Relaxed structures: Ag2PO4

In Ag2PO4, one P atom in 6 was replaced by S or As. All runs used one cell of 42 atoms, in which the atoms and the lattice relaxed.

Ag2PO4 (Fddd), relaxed in HSE06:
{"group": "Fddd", "origin": 2, "cell": {"a": 5.436, "b": 11.821, "c": 11.842}, "sites": [["Ag", "16g", 0.125, 0.125, 0.4358], ["O", "32h", 0.0352, 0.2996, 0.4515], ["P", "8a", 0.125, 0.125, 0.125]]}

S substituting for P in Ag2PO4 (Fddd), 1 in 6, relaxed in PBEsol:
{"group": "F222", "cell": {"a": 11.634, "b": 11.861, "c": 15.982}, "sites": [["Ag", "8e", 0.1899, 0, 0], ["Ag", "8j", 0.065, 0.25, 0.75], ["Ag", "16k", 0.051, 0.2497, 0.0833], ["Ag", "16k", 0.1963, 0.0016, 0.6627], ["O", "16k", 0.0778, 0.0771, 0.1154], ["O", "16k", 0.0782, 0.0768, 0.4455], ["O", "16k", 0.0801, 0.075, 0.7757], ["O", "16k", 0.1698, 0.1757, 0.6336], ["O", "16k", 0.1723, 0.1731, 0.9755], ["O", "16k", 0.1748, 0.1769, 0.3026], ["P", "4b", 0, 0, 0.5], ["P", "8g", 0, 0, 0.1699], ["P", "8h", 0.25, 0.25, 0.5792], ["S", "4c", 0.25, 0.25, 0.25]]}

S substituting for P in Ag2PO4 (Fddd), 1 in 6, relaxed in HSE06:
{"group": "F222", "cell": {"a": 11.498, "b": 11.904, "c": 16.679}, "sites": [["Ag", "8e", 0.1899, 0, 0], ["Ag", "8j", 0.0662, 0.25, 0.75], ["Ag", "16k", 0.0562, 0.2497, 0.4175], ["Ag", "16k", 0.1912, 0.0034, 0.6639], ["O", "16k", 0.0781, 0.0754, 0.1131], ["O", "16k", 0.0789, 0.0754, 0.4481], ["O", "16k", 0.0797, 0.0744, 0.7821], ["O", "16k", 0.1675, 0.1789, 0.6294], ["O", "16k", 0.1741, 0.173, 0.9755], ["O", "16k", 0.1747, 0.1784, 0.3003], ["P", "4b", 0, 0, 0.5], ["P", "8g", 0, 0, 0.1662], ["P", "8h", 0.25, 0.25, 0.5781], ["S", "4c", 0.25, 0.25, 0.25]]}

As substituting for P in Ag2PO4 (Fddd), 1 in 6, relaxed in PBEsol:
{"group": "F222", "cell": {"a": 11.263, "b": 11.895, "c": 16.377}, "sites": [["Ag", "8e", 0.1923, 0, 0], ["Ag", "8j", 0.0556, 0.25, 0.75], ["Ag", "16k", 0.0565, 0.2498, 0.0809], ["Ag", "16k", 0.1885, 0.0036, 0.6654], ["As", "4c", 0.25, 0.25, 0.25], ["O", "16k", 0.0807, 0.0768, 0.1133], ["O", "16k", 0.0813, 0.0763, 0.4472], ["O", "16k", 0.0824, 0.0756, 0.7805], ["O", "16k", 0.1583, 0.1681, 0.3079], ["O", "16k", 0.1669, 0.1759, 0.6369], ["O", "16k", 0.17, 0.1728, 0.9694], ["P", "4b", 0, 0, 0.5], ["P", "8g", 0, 0, 0.1664], ["P", "8h", 0.25, 0.25, 0.5835]]}

As substituting for P in Ag2PO4 (Fddd), 1 in 6, relaxed in HSE06:
{"group": "F222", "cell": {"a": 11.469, "b": 11.903, "c": 16.733}, "sites": [["Ag", "8e", 0.1882, 0, 0], ["Ag", "8j", 0.0605, 0.25, 0.75], ["Ag", "16k", 0.0592, 0.2494, 0.0811], ["Ag", "16k", 0.1839, 0.0033, 0.6648], ["As", "4c", 0.25, 0.25, 0.25], ["O", "16k", 0.0783, 0.0759, 0.1166], ["O", "16k", 0.0787, 0.0752, 0.4481], ["O", "16k", 0.08, 0.0743, 0.7791], ["O", "16k", 0.1618, 0.1696, 0.3072], ["O", "16k", 0.1696, 0.1766, 0.6369], ["O", "16k", 0.1718, 0.1741, 0.9672], ["P", "4b", 0, 0, 0.5], ["P", "8g", 0, 0, 0.1682], ["P", "8h", 0.25, 0.25, 0.5842]]}
